Relaxed crystal structures

Sc3Pb (Pm-3m), relaxed in r2SCAN:
{"group": "Pm-3m", "cell": {"a": 4.556}, "sites": [["Sc", "3c", 0, 0.5, 0.5], ["Pb", "1a", 0, 0, 0]]}

Sc3Bi (Pm-3m), relaxed in r2SCAN:
{"group": "Pm-3m", "cell": {"a": 4.574}, "sites": [["Sc", "3c", 0, 0.5, 0.5], ["Bi", "1a", 0, 0, 0]]}
